Relaxed structures: P63/mmc Mg(0001) on I4/mmm Pt2Si(112)

8 cells of Mg(0001) on 3 of Pt2Si(112), with [1-100] along [1-10]; the film is strained by +2.3% and −2.7% in the plane and +0.1% along its normal. The learned potential PET-MAD placed the film on the substrate, for up to three pairs of terminations. DFT then relaxed up to 6 Å on each side of the interface, with the rest of the substrate held and the rest of the film rigid, and the same atoms of each slab alone.

The interface (Mg40Pt36Si18), relaxed in r2SCAN+rVV10:
94
Lattice="0 5.569 0 -12.2293 0 0 0 0 35.84" pbc="T T F"
Si -9.815 2.789 6.542
Si -5.739 2.789 6.542
Si -1.663 2.789 6.542
Pt -11.853 1.43 6.655
Pt -7.777 1.43 6.655
Pt -3.7 1.43 6.655
Pt -11.852 4.143 6.659
Pt -7.776 4.143 6.659
Pt -3.699 4.143 6.659
Si -11.867 0.004 8.546
Si -7.79 0.004 8.546
Si -3.714 0.004 8.546
Pt -9.825 1.387 8.613
Pt -5.749 1.387 8.613
Pt -1.672 1.387 8.613
Pt -9.825 4.186 8.616
Pt -5.749 4.186 8.616
Pt -1.672 4.186 8.616
Pt -11.895 1.393 10.607
Pt -7.819 1.393 10.607
Pt -3.742 1.393 10.607
Si -9.859 2.785 10.6
Si -5.783 2.785 10.6
Si -1.706 2.785 10.6
Pt -11.896 4.177 10.606
Pt -7.819 4.177 10.606
Pt -3.743 4.177 10.606
Pt -9.876 1.399 12.631
Pt -5.788 1.384 12.594
Pt -1.703 1.398 12.631
Pt -9.873 4.167 12.633
Pt -5.788 4.187 12.594
Pt -1.705 4.168 12.633
Si -11.902 5.566 12.611
Si -7.846 5.568 12.598
Si -3.731 5.568 12.598
Pt -11.911 1.409 14.609
Pt -7.868 1.401 14.583
Pt -3.727 1.401 14.583
Si -5.798 2.788 14.597
Pt -11.91 4.141 14.605
Pt -7.866 4.164 14.587
Pt -3.73 4.165 14.587
Si -9.873 2.778 14.812
Si -1.719 2.778 14.801
Si -11.927 5.551 16.475
Si -7.868 0.001 16.556
Si -3.753 0.002 16.56
Pt -5.807 1.379 16.584
Pt -5.807 4.195 16.602
Pt -9.918 1.371 16.901
Pt -1.71 1.372 16.885
Pt -9.903 4.171 16.907
Pt -1.726 4.171 16.892
Mg -7.603 2.779 18.054
Mg -4.007 2.779 18.058
Mg -5.796 0.057 18.936
Mg -10.408 2.759 19.115
Mg -1.178 2.761 19.093
Mg -11.904 5.539 19.1
Mg -8.935 5.557 19.127
Mg -2.651 5.558 19.125
Mg -5.789 3.769 21.408
Mg -7.326 1.044 21.477
Mg -4.255 1.044 21.476
Mg -10.386 0.988 21.624
Mg -1.194 0.991 21.617
Mg -11.907 3.793 21.581
Mg -8.804 3.768 21.563
Mg -2.776 3.767 21.559
Mg -11.905 0.003 24.116
Mg -8.848 0.003 24.116
Mg -5.79 0.003 24.116
Mg -2.733 0.003 24.116
Mg -10.376 2.788 24.116
Mg -7.319 2.788 24.116
Mg -4.262 2.788 24.116
Mg -1.204 2.788 24.116
Mg -10.375 0.99 26.714
Mg -7.318 0.99 26.714
Mg -4.26 0.99 26.714
Mg -1.203 0.99 26.714
Mg -11.904 3.775 26.714
Mg -8.846 3.775 26.714
Mg -5.789 3.775 26.714
Mg -2.732 3.775 26.714
Mg -11.903 0.003 29.331
Mg -8.846 0.003 29.331
Mg -5.789 0.003 29.331
Mg -2.732 0.003 29.331
Mg -10.375 2.787 29.331
Mg -7.317 2.787 29.331
Mg -4.26 2.787 29.331
Mg -1.203 2.787 29.331

The strained slab of P63/mmc Mg(0001) alone (Mg40), relaxed in r2SCAN+rVV10:
40
Lattice="0 5.569 0 -12.2293 0 0 0 0 24" pbc="T T F"
Mg -10.366 2.763 6.791
Mg -7.307 2.76 6.791
Mg -4.253 2.761 6.792
Mg -1.194 2.763 6.79
Mg -11.894 5.548 6.788
Mg -8.837 5.548 6.791
Mg -5.78 5.549 6.786
Mg -2.722 5.548 6.791
Mg -10.367 0.98 9.407
Mg -7.309 0.982 9.406
Mg -4.252 0.982 9.406
Mg -1.194 0.98 9.407
Mg -11.895 3.765 9.406
Mg -8.838 3.765 9.406
Mg -5.78 3.767 9.405
Mg -2.722 3.765 9.406
Mg -10.368 2.762 11.999
Mg -7.311 2.762 11.999
Mg -4.253 2.762 11.999
Mg -1.196 2.762 11.999
Mg -11.897 5.546 11.999
Mg -8.839 5.546 11.999
Mg -5.782 5.546 11.999
Mg -2.725 5.546 11.999
Mg -10.367 0.964 14.596
Mg -7.31 0.964 14.596
Mg -4.252 0.964 14.596
Mg -1.195 0.964 14.596
Mg -11.896 3.749 14.596
Mg -8.838 3.749 14.596
Mg -5.781 3.749 14.596
Mg -2.724 3.749 14.596
Mg -10.367 2.761 17.214
Mg -7.309 2.761 17.214
Mg -4.252 2.761 17.214
Mg -1.194 2.761 17.214
Mg -11.895 5.546 17.214
Mg -8.838 5.546 17.214
Mg -5.781 5.546 17.214
Mg -2.723 5.546 17.214
